Relaxed structures from a DFT study of these cases:
- H2 adsorbed on wurtzite CoO(0001) with 5.7 bridging OH per nm² (a model of cobalt's native oxide), carrying the product of MoCl5 → MoCl4* + Cl*
- the reaction MoCl4* + H2 → MoHCl3* + HCl on wurtzite CoO(0001) with 5.7 bridging OH per nm² (a model of cobalt's native oxide), carrying the product of MoCl5 → MoCl4* + Cl*

They can include metastable forms and reference structures, such as a clean host or a free molecule. Learned potentials proposed many of the starting structures, and made any amorphous part.

A slab (Cl5Co48H16MoO56, net moment 1.6 μB), relaxed in r2SCAN+rVV10 with the first 40 atoms held:
126
Lattice="12.7368 0 0 -6.3684 11.0304 0 0 0 27.5" pbc="T T F"
H 1.754 0.906 6
H 8.122 0.905 6.001
H 0.161 3.662 6
H 6.529 3.664 6.001
H -1.429 6.42 6.001
H 4.937 6.42 6
H -3.023 9.176 6.001
H 3.343 9.178 6.001
O 1.616 0.842 6.953
O 7.983 0.842 6.953
O 4.662 0.851 7.036
O 11.029 0.853 7.035
O 0.023 3.598 6.952
O 3.07 3.609 7.035
O 6.391 3.6 6.953
O 9.437 3.61 7.036
O -1.568 6.356 6.953
O 1.477 6.366 7.036
O 4.799 6.357 6.953
O 7.845 6.368 7.035
O -3.161 9.113 6.953
O -0.115 9.124 7.035
O 3.206 9.114 6.953
O 6.253 9.126 7.036
Co -0.131 1.685 7.573
Co 6.238 1.686 7.574
Co -1.722 4.443 7.574
Co 4.645 4.444 7.574
Co -3.314 7.199 7.574
Co 3.053 7.201 7.574
Co -4.906 9.958 7.574
Co 1.46 9.959 7.574
Co 3.228 1.888 7.74
Co 9.595 1.89 7.74
Co 1.635 4.645 7.739
Co 8.002 4.647 7.74
Co 0.044 7.403 7.741
Co 6.411 7.405 7.739
Co -1.55 10.16 7.74
Co 4.818 10.162 7.739
O -0.052 1.85 9.517
O 4.744 4.521 9.532
O -1.633 4.614 9.508
O -3.239 7.344 9.514
O 3.126 7.323 9.512
O -4.802 10.083 9.53
O 1.533 10.143 9.522
O 6.323 1.838 9.555
O 3.179 1.815 9.674
O 9.508 1.834 9.709
O 1.615 4.59 9.692
O 7.947 4.62 9.697
O 0.017 7.336 9.688
O 6.296 7.415 9.673
O -1.588 10.06 9.679
O 4.772 10.153 9.691
Co 4.711 6.377 10.118
Co 3.122 9.184 10.1
Co 1.535 0.904 10.158
Co -0.046 3.698 10.165
Co -1.646 6.452 10.186
Co -3.221 9.156 10.239
Co 4.754 0.87 10.316
Co 7.884 0.901 10.274
Co 6.335 3.665 10.253
Co 9.563 3.705 10.312
Co 7.906 6.497 10.295
Co 11.139 0.967 10.354
Co 3.178 3.644 10.396
Co 1.592 6.423 10.404
Co 0.018 9.178 10.38
Co 6.362 9.248 10.378
O 4.789 6.222 12.02
O 3.149 9.066 12.001
O 1.52 0.864 12.069
O -0.093 3.67 12.067
O -1.683 6.409 12.081
O 4.726 0.807 12.237
O 6.499 3.714 12.239
O 7.799 6.619 12.237
O -3.187 9.093 12.155
O 7.875 0.877 12.26
O 3.172 3.575 12.339
O 9.575 3.689 12.284
O 0.092 9.139 12.299
O 11.115 1.007 12.354
O 1.641 6.381 12.366
O 6.329 9.319 12.372
Co 6.271 1.833 12.702
Co 3.291 7.29 12.724
Co 0.052 1.906 12.774
Co 8.034 4.768 12.828
Co 6.146 7.421 12.818
Co -4.681 10.133 12.793
Co 4.612 10.146 12.832
Co 9.438 1.859 12.862
Co 4.804 4.474 12.858
Co -1.566 4.672 12.91
Co -3.19 7.33 13.004
Co -0.091 7.258 12.991
Co 1.7 10.02 12.995
Co 3.09 1.703 13.091
Co 1.498 4.491 13.059
Co -1.608 9.988 13.12
O 1.413 2.623 14.099
O -0.105 5.369 14.122
O -1.583 8.154 14.111
O -3.325 10.913 14.115
O 4.658 7.588 14.188
O 3.274 10.17 14.269
O 5.401 2.373 14.413
Cl 9.165 5.645 14.693
H 4.476 8.361 14.739
O 4.452 5.079 14.762
H 4.564 6.071 14.792
Cl 0.155 10.614 14.965
H 3.229 10.845 14.954
H 1.302 2.642 15.053
H -0.25 5.465 15.067
H -1.645 8.121 15.07
H -3.365 10.895 15.075
Cl 8.81 2.116 15.209
H 5.019 4.698 15.46
Mo 6.452 1.909 15.747
Cl 6.605 4.02 16.779
Cl 5.205 1.117 17.496

A slab (Cl5Co48H18MoO56, net moment 1.3 μB), relaxed in r2SCAN+rVV10 with the first 40 atoms held:
128
Lattice="12.7368 0 0 -6.3684 11.0304 0 0 0 27.5" pbc="T T F"
H 1.754 0.906 6
H 8.122 0.905 6.001
H 0.161 3.662 6
H 6.529 3.664 6.001
H -1.429 6.42 6.001
H 4.937 6.42 6
H -3.023 9.176 6.001
H 3.343 9.178 6.001
O 1.616 0.842 6.953
O 7.983 0.842 6.953
O 4.662 0.851 7.036
O 11.029 0.853 7.035
O 0.023 3.598 6.952
O 3.07 3.609 7.035
O 6.391 3.6 6.953
O 9.437 3.61 7.036
O -1.568 6.356 6.953
O 1.477 6.366 7.036
O 4.799 6.357 6.953
O 7.845 6.368 7.035
O -3.161 9.113 6.953
O -0.115 9.124 7.035
O 3.206 9.114 6.953
O 6.253 9.126 7.036
Co -0.131 1.685 7.573
Co 6.238 1.686 7.574
Co -1.722 4.443 7.574
Co 4.645 4.444 7.574
Co -3.314 7.199 7.574
Co 3.053 7.201 7.574
Co -4.906 9.958 7.574
Co 1.46 9.959 7.574
Co 3.228 1.888 7.74
Co 9.595 1.89 7.74
Co 1.635 4.645 7.739
Co 8.002 4.647 7.74
Co 0.044 7.403 7.741
Co 6.411 7.405 7.739
Co -1.55 10.16 7.74
Co 4.818 10.162 7.739
O -0.047 1.838 9.52
O 6.317 1.842 9.545
O 4.751 4.528 9.53
O -1.626 4.611 9.508
O -3.244 7.327 9.512
O 3.128 7.326 9.513
O -4.806 10.1 9.531
O 1.529 10.128 9.522
O 3.178 1.824 9.671
O 9.513 1.837 9.708
O 1.621 4.596 9.69
O 7.95 4.613 9.695
O 0.018 7.34 9.694
O 6.3 7.421 9.676
O -1.592 10.046 9.671
O 4.765 10.163 9.694
Co 4.714 6.381 10.13
Co 3.124 9.18 10.113
Co 1.543 0.915 10.176
Co 7.884 0.9 10.243
Co -0.034 3.693 10.157
Co -1.643 6.448 10.189
Co -3.232 9.143 10.215
Co 4.755 0.857 10.286
Co 6.338 3.668 10.252
Co 9.567 3.707 10.32
Co 7.901 6.486 10.303
Co 11.137 0.973 10.376
Co 3.187 3.654 10.398
Co 1.596 6.425 10.411
Co 0.017 9.176 10.399
Co 6.355 9.256 10.378
O 4.779 6.229 12.038
O 3.156 9.069 12.016
O 1.553 0.875 12.079
O -0.068 3.653 12.062
O -1.689 6.41 12.085
O -3.239 9.052 12.127
O 4.726 0.744 12.195
O 7.831 0.858 12.215
O 6.507 3.713 12.228
O 7.783 6.595 12.24
O 3.182 3.584 12.335
O 9.583 3.697 12.289
O 0.075 9.148 12.333
O 11.113 1.039 12.375
O 1.634 6.385 12.374
O 6.305 9.337 12.374
Co 6.234 1.83 12.656
Co 3.286 7.291 12.746
Co 0.08 1.902 12.79
Co 6.143 7.432 12.808
Co -4.699 10.129 12.795
Co 9.39 1.863 12.862
Co 4.818 4.47 12.871
Co -1.549 4.661 12.874
Co 8.03 4.749 12.877
Co 1.684 10.042 12.949
Co 4.593 10.177 12.852
Co -3.214 7.309 13.004
Co -0.097 7.255 13.014
Co 3.139 1.693 13.137
Co 1.512 4.483 13.059
Co -1.667 9.953 13.085
O 1.456 2.614 14.109
O -0.113 5.37 14.109
O -1.615 8.15 14.107
O -3.319 10.863 14.083
O 5.102 2.336 14.245
O 4.67 7.607 14.207
O 3.196 10.281 14.243
Cl 9.073 5.706 14.75
O 4.596 5.109 14.784
H 4.679 6.105 14.823
H 4.517 8.368 14.78
H 3.119 10.962 14.92
Cl 8.313 2.27 14.978
H -3.301 10.922 15.049
H 1.418 2.592 15.07
H -0.271 5.414 15.056
H -1.699 8.144 15.064
Cl 0.077 10.521 15.324
H -0.986 2.738 15.377
H 5.055 4.708 15.538
Mo 5.912 1.742 15.721
H -1.641 2.857 15.715
Cl 3.935 1.126 16.836
Cl 6.218 3.5 17.193

A slab (Cl5Co48H18MoO56, net moment 1.9 μB), relaxed in r2SCAN+rVV10 with the first 40 atoms held:
128
Lattice="12.7368 0 0 -6.3684 11.0304 0 0 0 27.5" pbc="T T F"
H 1.754 0.906 6
H 8.122 0.905 6.001
H 0.161 3.662 6
H 6.529 3.664 6.001
H -1.429 6.42 6.001
H 4.937 6.42 6
H -3.023 9.176 6.001
H 3.343 9.178 6.001
O 1.616 0.842 6.953
O 7.983 0.842 6.953
O 4.662 0.851 7.036
O 11.029 0.853 7.035
O 0.023 3.598 6.952
O 3.07 3.609 7.035
O 6.391 3.6 6.953
O 9.437 3.61 7.036
O -1.568 6.356 6.953
O 1.477 6.366 7.036
O 4.799 6.357 6.953
O 7.845 6.368 7.035
O -3.161 9.113 6.953
O -0.115 9.124 7.035
O 3.206 9.114 6.953
O 6.253 9.126 7.036
Co -0.131 1.685 7.573
Co 6.238 1.686 7.574
Co -1.722 4.443 7.574
Co 4.645 4.444 7.574
Co -3.314 7.199 7.574
Co 3.053 7.201 7.574
Co -4.906 9.958 7.574
Co 1.46 9.959 7.574
Co 3.228 1.888 7.74
Co 9.595 1.89 7.74
Co 1.635 4.645 7.739
Co 8.002 4.647 7.74
Co 0.044 7.403 7.741
Co 6.411 7.405 7.739
Co -1.55 10.16 7.74
Co 4.818 10.162 7.739
O -0.048 1.839 9.52
O 6.319 1.842 9.545
O 4.747 4.53 9.53
O -1.624 4.607 9.507
O -3.246 7.335 9.513
O 3.13 7.319 9.516
O -4.805 10.093 9.532
O 1.53 10.128 9.522
O 3.176 1.82 9.669
O 9.511 1.834 9.707
O 1.615 4.592 9.69
O 7.952 4.618 9.692
O 0.018 7.335 9.691
O 6.292 7.418 9.676
O -1.592 10.047 9.673
O 4.766 10.158 9.693
Co 4.712 6.377 10.139
Co 3.123 9.178 10.108
Co 1.543 0.91 10.176
Co -0.036 3.69 10.16
Co 6.338 3.668 10.248
Co -1.646 6.448 10.182
Co -3.229 9.149 10.229
Co 4.754 0.863 10.299
Co 7.882 0.898 10.251
Co 9.567 3.706 10.314
Co 7.901 6.489 10.299
Co 11.136 0.971 10.37
Co 3.184 3.649 10.397
Co 1.593 6.421 10.411
Co 0.014 9.173 10.392
Co 6.357 9.252 10.381
O 4.776 6.215 12.039
O 3.149 9.063 12.01
O 1.539 0.866 12.077
O -0.077 3.652 12.061
O -1.696 6.399 12.078
O -3.224 9.059 12.14
O 4.728 0.752 12.206
O 7.843 0.857 12.224
O 6.51 3.722 12.217
O 7.78 6.605 12.236
O 3.178 3.572 12.328
O 9.583 3.699 12.281
O 0.08 9.124 12.317
O 11.11 1.029 12.369
O 1.639 6.373 12.374
O 6.308 9.328 12.376
Co 6.242 1.831 12.671
Co 3.283 7.29 12.736
Co 0.072 1.899 12.79
Co 6.136 7.424 12.811
Co -4.695 10.13 12.804
Co 4.592 10.168 12.843
Co 9.394 1.865 12.862
Co 4.817 4.449 12.883
Co -1.552 4.658 12.878
Co 8.031 4.754 12.862
Co -0.098 7.241 13
Co -3.214 7.31 13.003
Co 1.675 10.033 12.964
Co 3.141 1.689 13.143
Co 1.518 4.469 13.067
Co -1.65 9.955 13.117
O 1.443 2.612 14.105
O -0.113 5.351 14.108
O -1.608 8.122 14.104
O -3.327 10.869 14.094
O 4.655 7.606 14.195
O 3.205 10.258 14.246
O 5.18 2.381 14.262
Cl 9.08 5.696 14.736
O 4.412 5.101 14.759
H 4.558 6.086 14.809
H 4.498 8.371 14.763
H 3.133 10.957 14.905
Cl 8.427 2.244 15.023
H 1.392 2.595 15.065
H -0.266 5.426 15.054
H -1.692 8.103 15.061
Cl 0.012 10.553 15.125
H -3.302 10.95 15.058
H 4.851 4.676 15.518
Mo 6 1.805 15.76
Cl 3.955 1.23 16.815
Cl 6.189 3.753 17.04
H 7.318 1.079 17.491
H 6.633 0.881 17.749

A slab (Cl5Co48H16MoO56, net moment 1.2 μB), relaxed in r2SCAN+rVV10 with the first 40 atoms held:
126
Lattice="12.7368 0 0 -6.3684 11.0304 0 0 0 27.5" pbc="T T F"
H 1.754 0.906 6
H 8.122 0.905 6.001
H 0.161 3.662 6
H 6.529 3.664 6.001
H -1.429 6.42 6.001
H 4.937 6.42 6
H -3.023 9.176 6.001
H 3.343 9.178 6.001
O 1.616 0.842 6.953
O 7.983 0.842 6.953
O 4.662 0.851 7.036
O 11.029 0.853 7.035
O 0.023 3.598 6.952
O 3.07 3.609 7.035
O 6.391 3.6 6.953
O 9.437 3.61 7.036
O -1.568 6.356 6.953
O 1.477 6.366 7.036
O 4.799 6.357 6.953
O 7.845 6.368 7.035
O -3.161 9.113 6.953
O -0.115 9.124 7.035
O 3.206 9.114 6.953
O 6.253 9.126 7.036
Co -0.131 1.685 7.573
Co 6.238 1.686 7.574
Co -1.722 4.443 7.574
Co 4.645 4.444 7.574
Co -3.314 7.199 7.574
Co 3.053 7.201 7.574
Co -4.906 9.958 7.574
Co 1.46 9.959 7.574
Co 3.228 1.888 7.74
Co 9.595 1.89 7.74
Co 1.635 4.645 7.739
Co 8.002 4.647 7.74
Co 0.044 7.403 7.741
Co 6.411 7.405 7.739
Co -1.55 10.16 7.74
Co 4.818 10.162 7.739
O -0.046 1.839 9.519
O 6.318 1.841 9.547
O 4.751 4.525 9.531
O -1.627 4.613 9.508
O -3.243 7.331 9.512
O 3.126 7.325 9.512
O -4.806 10.101 9.532
O 1.53 10.13 9.522
O 3.178 1.824 9.673
O 9.513 1.837 9.708
O 1.624 4.595 9.691
O 7.949 4.615 9.694
O 0.018 7.34 9.695
O 6.3 7.422 9.675
O -1.592 10.049 9.673
O 4.766 10.162 9.694
Co 4.713 6.381 10.126
Co 3.125 9.18 10.112
Co 1.542 0.915 10.178
Co 7.886 0.899 10.245
Co -0.034 3.695 10.153
Co -1.643 6.45 10.19
Co -3.231 9.146 10.217
Co 4.754 0.859 10.291
Co 6.339 3.668 10.251
Co 9.567 3.708 10.316
Co 7.901 6.489 10.299
Co 11.139 0.973 10.371
Co 3.188 3.654 10.402
Co 1.596 6.426 10.411
Co 0.017 9.177 10.397
Co 6.356 9.256 10.378
O 4.78 6.229 12.034
O 3.157 9.065 12.014
O 1.549 0.877 12.081
O -0.073 3.658 12.06
O -1.692 6.41 12.088
O -3.235 9.06 12.131
O 4.727 0.756 12.204
O 7.84 0.858 12.221
O 6.51 3.712 12.228
O 7.783 6.6 12.236
O 3.183 3.582 12.342
O 9.579 3.698 12.286
O 0.077 9.151 12.331
O 11.114 1.037 12.37
O 1.631 6.384 12.376
O 6.309 9.337 12.374
Co 6.244 1.83 12.649
Co 3.286 7.287 12.747
Co 0.074 1.908 12.786
Co 6.142 7.432 12.807
Co -4.698 10.13 12.8
Co 4.595 10.174 12.847
Co 9.398 1.865 12.862
Co 4.82 4.472 12.867
Co -1.553 4.661 12.878
Co 8.033 4.756 12.868
Co -3.214 7.313 13.004
Co -0.1 7.257 13.009
Co 1.691 10.036 12.954
Co 3.13 1.696 13.135
Co 1.506 4.484 13.06
Co -1.662 9.958 13.084
O 1.445 2.618 14.107
O -0.117 5.364 14.114
O -1.613 8.157 14.107
O -3.319 10.876 14.088
O 4.67 7.599 14.208
O 3.209 10.263 14.246
O 5.161 2.334 14.263
Cl 9.07 5.706 14.745
O 4.622 5.104 14.784
H 4.694 6.101 14.821
H 4.513 8.362 14.778
H 3.132 10.946 14.921
Cl 8.389 2.245 15.008
H 1.371 2.609 15.065
H -0.271 5.428 15.061
H -1.696 8.149 15.065
H -3.296 10.927 15.054
Cl 0.118 10.514 15.303
H 5.1 4.709 15.529
Mo 5.982 1.739 15.722
Cl 4.031 1.105 16.864
Cl 6.291 3.503 17.187

A slab (Cl5Co48H16MoO56, net moment 3 μB), relaxed in r2SCAN+rVV10 with the first 40 atoms held:
126
Lattice="12.7368 0 0 -6.3684 11.0304 0 0 0 27.5" pbc="T T F"
H 1.754 0.906 6
H 8.122 0.905 6.001
H 0.161 3.662 6
H 6.529 3.664 6.001
H -1.429 6.42 6.001
H 4.937 6.42 6
H -3.023 9.176 6.001
H 3.343 9.178 6.001
O 1.616 0.842 6.953
O 7.983 0.842 6.953
O 4.662 0.851 7.036
O 11.029 0.853 7.035
O 0.023 3.598 6.952
O 3.07 3.609 7.035
O 6.391 3.6 6.953
O 9.437 3.61 7.036
O -1.568 6.356 6.953
O 1.477 6.366 7.036
O 4.799 6.357 6.953
O 7.845 6.368 7.035
O -3.161 9.113 6.953
O -0.115 9.124 7.035
O 3.206 9.114 6.953
O 6.253 9.126 7.036
Co -0.131 1.685 7.573
Co 6.238 1.686 7.574
Co -1.722 4.443 7.574
Co 4.645 4.444 7.574
Co -3.314 7.199 7.574
Co 3.053 7.201 7.574
Co -4.906 9.958 7.574
Co 1.46 9.959 7.574
Co 3.228 1.888 7.74
Co 9.595 1.89 7.74
Co 1.635 4.645 7.739
Co 8.002 4.647 7.74
Co 0.044 7.403 7.741
Co 6.411 7.405 7.739
Co -1.55 10.16 7.74
Co 4.818 10.162 7.739
O -0.015 1.886 9.51
O 4.707 4.52 9.526
O -1.622 4.603 9.509
O -3.235 7.348 9.518
O 3.106 7.303 9.51
O -4.806 10.108 9.531
O 1.53 10.125 9.525
O 6.341 1.821 9.553
O 3.214 1.809 9.691
O 9.522 1.846 9.684
O 1.563 4.58 9.7
O 7.935 4.626 9.681
O -0.009 7.355 9.697
O 6.302 7.4 9.671
O -1.588 10.112 9.704
O 4.758 10.097 9.669
Co 4.704 6.377 10.098
Co 3.107 9.156 10.111
Co 1.555 0.93 10.19
Co 11.16 0.94 10.237
Co -0.083 3.697 10.218
Co 6.32 3.66 10.195
Co -1.653 6.44 10.211
Co -3.218 9.174 10.214
Co 7.916 0.892 10.26
Co 9.547 3.714 10.304
Co 7.916 6.487 10.303
Co 4.783 0.909 10.432
Co 3.144 3.633 10.399
Co 1.563 6.424 10.397
Co 0 9.199 10.409
Co 6.368 9.238 10.36
O 4.754 6.232 12.001
O 3.137 9.002 12.013
O 1.518 0.914 12.097
O -0.195 3.636 12.081
O -1.712 6.313 12.104
O -3.2 9.074 12.128
O 8.007 0.874 12.231
O 11.184 0.862 12.171
O 6.416 3.706 12.16
O 9.505 3.691 12.235
O 7.787 6.562 12.239
O 3.101 3.583 12.344
O 0.079 9.161 12.346
O 4.816 0.919 12.392
O 1.59 6.366 12.358
O 6.34 9.272 12.353
Co 6.421 1.857 12.722
Co -4.693 10.146 12.729
Co 4.744 4.46 12.759
Co 3.249 7.241 12.751
Co 6.14 7.387 12.796
Co 4.616 10.084 12.808
Co 9.614 1.827 12.855
Co -0.035 1.864 12.896
Co 7.963 4.697 12.887
Co 1.712 10.039 12.926
Co 1.407 4.478 13.03
Co -1.663 4.615 13.033
Co -0.134 7.246 13.002
Co -3.218 7.305 12.979
Co 3.042 1.718 13.241
Co -1.646 9.989 13.153
O 1.384 2.659 14.117
O -0.135 5.393 14.137
O -1.628 8.129 14.101
O -3.363 10.844 14.096
O 4.645 7.54 14.198
O 3.243 10.262 14.222
O 7.458 2.599 14.344
Cl 10.898 2.456 14.717
O 5.038 5.058 14.688
Cl 9.106 5.658 14.728
H 4.84 6.038 14.764
H 4.5 8.293 14.784
H 3.293 10.96 14.884
H -1.734 8.02 15.05
H 1.191 2.704 15.058
H -0.266 5.406 15.089
H -3.444 10.815 15.053
Cl -0.056 10.56 15.255
H 4.593 4.559 15.386
Mo 6.453 1.841 15.554
Cl 4.126 2.311 15.64
Cl 7.04 2.343 17.707

A slab (Cl4Co48H17MoO56, net moment 1 μB), relaxed in r2SCAN+rVV10 with the first 40 atoms held:
126
Lattice="12.7368 0 0 -6.3684 11.0304 0 0 0 27.5" pbc="T T F"
H 1.754 0.906 6
H 8.122 0.905 6.001
H 0.161 3.662 6
H 6.529 3.664 6.001
H -1.429 6.42 6.001
H 4.937 6.42 6
H -3.023 9.176 6.001
H 3.343 9.178 6.001
O 1.616 0.842 6.953
O 7.983 0.842 6.953
O 4.662 0.851 7.036
O 11.029 0.853 7.035
O 0.023 3.598 6.952
O 3.07 3.609 7.035
O 6.391 3.6 6.953
O 9.437 3.61 7.036
O -1.568 6.356 6.953
O 1.477 6.366 7.036
O 4.799 6.357 6.953
O 7.845 6.368 7.035
O -3.161 9.113 6.953
O -0.115 9.124 7.035
O 3.206 9.114 6.953
O 6.253 9.126 7.036
Co -0.131 1.685 7.573
Co 6.238 1.686 7.574
Co -1.722 4.443 7.574
Co 4.645 4.444 7.574
Co -3.314 7.199 7.574
Co 3.053 7.201 7.574
Co -4.906 9.958 7.574
Co 1.46 9.959 7.574
Co 3.228 1.888 7.74
Co 9.595 1.89 7.74
Co 1.635 4.645 7.739
Co 8.002 4.647 7.74
Co 0.044 7.403 7.741
Co 6.411 7.405 7.739
Co -1.55 10.16 7.74
Co 4.818 10.162 7.739
O 0 1.897 9.5
O 6.295 1.864 9.544
O 4.722 4.54 9.537
O -1.663 4.597 9.51
O -3.236 7.347 9.521
O 3.141 7.336 9.516
O -4.814 10.118 9.521
O 1.527 10.085 9.525
O 3.216 1.833 9.688
O 9.524 1.811 9.675
O 1.61 4.599 9.698
O 7.944 4.618 9.71
O 0.007 7.354 9.699
O 6.352 7.39 9.692
O -1.562 10.126 9.697
O 4.765 10.117 9.686
Co 7.871 0.891 10.133
Co 4.727 6.392 10.122
Co 3.121 9.169 10.146
Co 1.565 0.94 10.164
Co 11.188 0.965 10.241
Co -0.06 3.734 10.197
Co 6.313 3.683 10.246
Co -1.64 6.43 10.185
Co -3.206 9.194 10.158
Co 9.55 3.669 10.314
Co 6.375 9.237 10.347
Co 4.763 0.915 10.434
Co 3.167 3.65 10.419
Co 1.594 6.437 10.389
Co 7.947 6.476 10.361
Co -0.013 9.186 10.425
O 4.782 6.278 12.045
O 1.565 0.927 12.078
O 7.848 0.868 12.078
O -0.15 3.73 12.108
O -1.662 6.339 12.091
O -3.188 9.144 12.068
O 3.153 9.122 12.087
O 11.229 0.987 12.202
O 6.418 3.735 12.244
O 9.532 3.528 12.269
O 1.65 6.434 12.345
O 7.859 6.542 12.346
O 4.759 0.887 12.387
O 3.121 3.595 12.369
O 0.013 9.15 12.377
O 6.328 9.301 12.352
Co 6.338 1.857 12.694
Co 0.059 1.958 12.748
Co -4.701 10.153 12.713
Co 9.5 1.68 12.801
Co 4.737 4.506 12.833
Co 3.292 7.32 12.769
Co -3.139 7.369 12.843
Co 6.199 7.41 12.809
Co 1.617 10.089 12.808
Co 4.65 10.187 12.784
Co 8.045 4.646 12.874
Co 1.453 4.548 13.044
Co -1.671 4.626 13.021
Co -0.11 7.251 13.028
Co -1.707 10.012 13.249
Co 3.036 1.732 13.258
O 3.144 10.962 14.016
O 1.334 2.681 14.124
O -0.052 5.478 14.148
O -1.75 8.133 14.128
O -3.425 10.832 14.125
O 4.73 7.654 14.219
O 7.498 2.359 14.371
Cl 9.373 5.2 14.734
O 4.67 5.153 14.754
H 4.76 6.148 14.784
H 4.7 8.37 14.86
H 9.437 0.025 14.97
H 1.19 2.714 15.072
H -0.176 5.493 15.1
H -1.839 7.996 15.075
H -3.509 10.815 15.081
Cl -0.223 10.63 15.221
H 5.106 4.753 15.524
Cl 4.106 2.228 15.567
Mo 6.468 1.913 15.664
H 7.437 1.24 16.874
Cl 6.525 3.774 17.058

A slab (Cl4Co48H17MoO56, net moment 1 μB), relaxed in r2SCAN+rVV10 with the first 40 atoms held:
126
Lattice="12.7368 0 0 -6.3684 11.0304 0 0 0 27.5" pbc="T T F"
H 1.754 0.906 6
H 8.122 0.905 6.001
H 0.161 3.662 6
H 6.529 3.664 6.001
H -1.429 6.42 6.001
H 4.937 6.42 6
H -3.023 9.176 6.001
H 3.343 9.178 6.001
O 1.616 0.842 6.953
O 7.983 0.842 6.953
O 4.662 0.851 7.036
O 11.029 0.853 7.035
O 0.023 3.598 6.952
O 3.07 3.609 7.035
O 6.391 3.6 6.953
O 9.437 3.61 7.036
O -1.568 6.356 6.953
O 1.477 6.366 7.036
O 4.799 6.357 6.953
O 7.845 6.368 7.035
O -3.161 9.113 6.953
O -0.115 9.124 7.035
O 3.206 9.114 6.953
O 6.253 9.126 7.036
Co -0.131 1.685 7.573
Co 6.238 1.686 7.574
Co -1.722 4.443 7.574
Co 4.645 4.444 7.574
Co -3.314 7.199 7.574
Co 3.053 7.201 7.574
Co -4.906 9.958 7.574
Co 1.46 9.959 7.574
Co 3.228 1.888 7.74
Co 9.595 1.89 7.74
Co 1.635 4.645 7.739
Co 8.002 4.647 7.74
Co 0.044 7.403 7.741
Co 6.411 7.405 7.739
Co -1.55 10.16 7.74
Co 4.818 10.162 7.739
O 0.006 1.882 9.496
O 6.302 1.865 9.543
O 4.727 4.541 9.536
O -1.659 4.595 9.511
O -3.239 7.35 9.517
O 3.123 7.335 9.522
O -4.81 10.107 9.523
O 1.532 10.095 9.522
O 3.216 1.836 9.687
O 9.528 1.827 9.682
O 1.628 4.612 9.696
O 7.96 4.613 9.713
O 0.006 7.348 9.699
O 6.336 7.39 9.688
O -1.568 10.127 9.699
O 4.761 10.118 9.686
Co 7.88 0.898 10.14
Co 4.714 6.394 10.121
Co 1.573 0.927 10.162
Co 11.187 0.965 10.243
Co -0.041 3.728 10.157
Co 6.322 3.688 10.239
Co -1.648 6.432 10.185
Co -3.206 9.186 10.176
Co 3.119 9.17 10.151
Co 9.561 3.675 10.347
Co 7.939 6.478 10.346
Co 6.371 9.236 10.349
Co 4.767 0.923 10.425
Co 3.174 3.652 10.423
Co 1.585 6.439 10.414
Co -0.007 9.185 10.405
O 4.752 6.281 12.046
O 1.578 0.903 12.075
O 7.856 0.867 12.085
O -0.11 3.701 12.062
O -1.707 6.33 12.086
O -3.183 9.111 12.088
O 3.14 9.126 12.092
O 11.225 0.984 12.203
O 6.42 3.745 12.233
O 9.545 3.538 12.32
O 7.829 6.556 12.315
O 4.766 0.91 12.385
O 3.124 3.591 12.371
O 1.619 6.425 12.385
O 0.023 9.131 12.355
O 6.324 9.304 12.352
Co 0.072 1.935 12.732
Co 6.351 1.869 12.688
Co -4.693 10.132 12.723
Co 9.503 1.678 12.822
Co 4.738 4.507 12.831
Co 3.268 7.324 12.777
Co 6.178 7.412 12.801
Co 1.609 10.089 12.83
Co 4.646 10.184 12.787
Co 8.037 4.67 12.875
Co -3.165 7.349 12.918
Co -1.624 4.593 12.958
Co -0.154 7.238 13.014
Co 1.457 4.528 13.058
Co -1.682 10.004 13.174
Co 3.044 1.722 13.259
O 3.154 10.961 14.03
O 1.339 2.663 14.118
O -0.126 5.389 14.138
O -1.705 8.134 14.143
O -3.407 10.824 14.113
O 4.714 7.655 14.219
O 7.539 2.414 14.342
Cl 9.274 5.388 14.715
O 4.666 5.15 14.754
H 4.754 6.146 14.782
H 4.689 8.368 14.864
H 9.447 0.012 14.985
H 1.189 2.69 15.066
H -0.254 5.462 15.087
H -1.8 8.01 15.091
H -3.47 10.789 15.07
Cl -0.128 10.649 15.168
H 5.117 4.754 15.517
Mo 6.521 1.937 15.635
Cl 4.154 2.209 15.553
H 7.508 1.264 16.831
Cl 6.551 3.78 17.05
